Relaxed structures from a DFT study of atomic F adsorbed on dried amorphous SiO2, with strained, exposed Si and 1.4 free OH per nm²

They can include metastable forms and reference structures, such as a clean host or a free molecule. Learned potentials proposed many of the starting structures, and made any amorphous part.

A slab (FH8O58Si29, net moment 1 μB), relaxed in r2SCAN+rVV10 with the first 34 atoms held:
96
Lattice="12.0481 0 0 -0.1842 12.0409 0 0 0 27" pbc="T T F"
H 6.495 8.504 5
H 1.397 2.37 5.221
H 5.891 4.253 5.189
H 11.44 11.547 5.236
O 0.269 11.591 5.618
O 0.771 2.226 5.933
O 8.161 3.645 6.092
H 10.633 4.226 6.212
Si 6.606 3.958 6.436
Si 6.571 8.685 6.449
Si 0.771 0.764 6.654
O 7.192 10.182 6.744
H 2.94 4.14 6.884
Si 9.444 3.98 7.027
O 5.941 2.668 7.147
O 7.549 7.546 7.092
O 5.076 8.57 7.086
O 2.237 0.405 7.21
O 6.488 5.182 7.481
O 9.145 0.083 7.704
O 11.695 0.874 7.784
O 9.067 5.368 7.81
O 3.884 10.753 7.875
O 9.703 2.679 7.951
Si 7.654 6.183 7.968
Si 7.948 10.878 8
Si 3.326 0.06 8.346
Si 10.2 1.178 8.301
Si 4.285 9.267 8.312
O 8.806 9.659 8.647
O 2.967 8.441 8.835
O 6.863 11.426 9.101
O 5.329 9.28 9.562
O 2.308 11.819 9.685
Si 2.985 4.283 8.367
O 3.074 5.875 8.541
Si 5.349 2.497 8.623
O 4.49 1.136 8.657
O 4.345 3.684 9.019
O 1.75 3.62 9.218
O 6.688 2.622 9.516
O 7.388 6.42 9.545
Si 2.875 7.041 9.616
O 10.415 1.064 9.894
Si 9.192 9.517 10.236
O 1.43 6.791 10.306
O 10.688 10.05 10.505
Si 7.696 2.54 10.744
O 9.187 3.211 10.746
O 4.119 7.125 10.666
Si 7.133 11.614 10.687
Si 1.385 3.293 10.78
O 9.04 8 10.768
O 8.076 0.98 10.943
O 11.827 3.077 10.92
Si 10.469 2.228 11.008
Si 7.745 7.045 10.992
Si 5.055 8.433 10.96
O 8.112 10.4 11.072
Si 2.055 0.281 11.168
O 2.128 1.919 11.245
O 6.48 7.924 11.512
O 0.331 11.898 11.451
O 1.786 4.598 11.687
O 5.88 11.791 11.702
Si 1.227 6.142 11.784
Si 11.402 10.652 11.841
O 6.92 3.135 12.009
O 4.309 9.382 12.022
O 8.067 5.927 12.112
O 11.753 6.094 12.35
O 2.847 11.633 12.264
O 0.335 9.484 12.395
O 10.367 1.478 12.493
O 1.979 7.246 12.732
O 10.21 11.121 12.833
Si 3.62 10.428 13.046
Si 6.141 12.037 13.33
Si 1.228 8.557 13.385
Si 9.446 0.3 13.502
Si 7.359 2.771 13.518
O 7.72 11.616 13.55
O 8.742 1.908 13.716
Si 8.231 5.743 13.727
O 6.268 1.575 13.898
Si 11.396 6.371 13.937
O 2.473 9.549 13.873
O 4.862 11.152 13.902
O 9.783 6.144 14.084
O 7.723 4.224 14.161
O 0.059 7.823 14.313
O 7.244 6.703 14.569
H 7.466 7.631 14.653
O 0.094 5.311 14.909
F 10.051 0.272 14.967
H 11.715 4.468 15.077

A slab (FH8O58Si29, net moment 1 μB), relaxed in r2SCAN+rVV10 with the first 34 atoms held:
96
Lattice="12.0481 0 0 -0.1842 12.0409 0 0 0 27" pbc="T T F"
H 6.495 8.504 5
H 1.397 2.37 5.221
H 5.891 4.253 5.189
H 11.44 11.547 5.236
O 0.269 11.591 5.618
O 0.771 2.226 5.933
O 8.161 3.645 6.092
H 10.633 4.226 6.212
Si 6.606 3.958 6.436
Si 6.571 8.685 6.449
Si 0.771 0.764 6.654
O 7.192 10.182 6.744
H 2.94 4.14 6.884
Si 9.444 3.98 7.027
O 5.941 2.668 7.147
O 7.549 7.546 7.092
O 5.076 8.57 7.086
O 2.237 0.405 7.21
O 6.488 5.182 7.481
O 9.145 0.083 7.704
O 11.695 0.874 7.784
O 9.067 5.368 7.81
O 3.884 10.753 7.875
O 9.703 2.679 7.951
Si 7.654 6.183 7.968
Si 7.948 10.878 8
Si 3.326 0.06 8.346
Si 10.2 1.178 8.301
Si 4.285 9.267 8.312
O 8.806 9.659 8.647
O 2.967 8.441 8.835
O 6.863 11.426 9.101
O 5.329 9.28 9.562
O 2.308 11.819 9.685
Si 2.929 4.283 8.35
O 2.986 5.88 8.481
O 4.484 1.151 8.651
Si 5.331 2.527 8.663
O 4.3 3.712 8.987
O 1.701 3.623 9.211
O 7.37 6.435 9.535
Si 2.86 7.026 9.583
O 6.466 2.695 9.837
O 10.375 1.082 9.884
Si 9.191 9.532 10.247
O 1.421 6.804 10.299
O 4.15 7.044 10.582
O 9.041 3.232 10.654
O 9.059 8.004 10.725
O 10.619 10.14 10.682
Si 7.086 11.549 10.668
Si 1.312 3.302 10.771
O 7.968 0.93 10.939
O 11.742 3.126 10.896
Si 5.036 8.379 10.92
Si 10.363 2.294 10.953
Si 7.614 2.505 10.96
Si 7.753 7.071 10.966
O 8.087 10.369 11.082
Si 2.039 0.279 11.174
O 2.057 1.921 11.233
O 6.47 7.921 11.501
O 0.327 11.894 11.534
O 5.757 11.567 11.57
O 1.73 4.608 11.679
Si 1.224 6.171 11.784
O 4.16 9.263 11.937
Si 11.36 10.721 12.014
O 8.136 5.963 12.066
O 2.847 11.604 12.252
O 10.099 1.574 12.362
O 11.777 6.177 12.407
O 7.256 2.805 12.534
O 0.233 9.509 12.569
O 1.993 7.296 12.697
Si 3.571 10.337 12.986
O 10.236 11.28 13.117
Si 6.003 11.845 13.172
Si 9.303 0.453 13.271
O 7.638 11.707 13.332
Si 1.247 8.567 13.433
Si 8.555 5.814 13.629
O 5.67 1.266 13.692
O 9.009 4.25 13.863
O 2.465 9.551 13.907
O 4.871 10.879 13.854
Si 8.07 2.929 13.967
Si 11.411 6.517 13.982
O 9.812 6.77 13.981
O 8.887 1.593 14.421
O 0.233 7.816 14.472
O 7.329 6.229 14.589
H 11.284 4.51 14.923
O 11.829 5.301 14.959
H 6.784 5.547 14.988
F 7.008 3.263 15.085
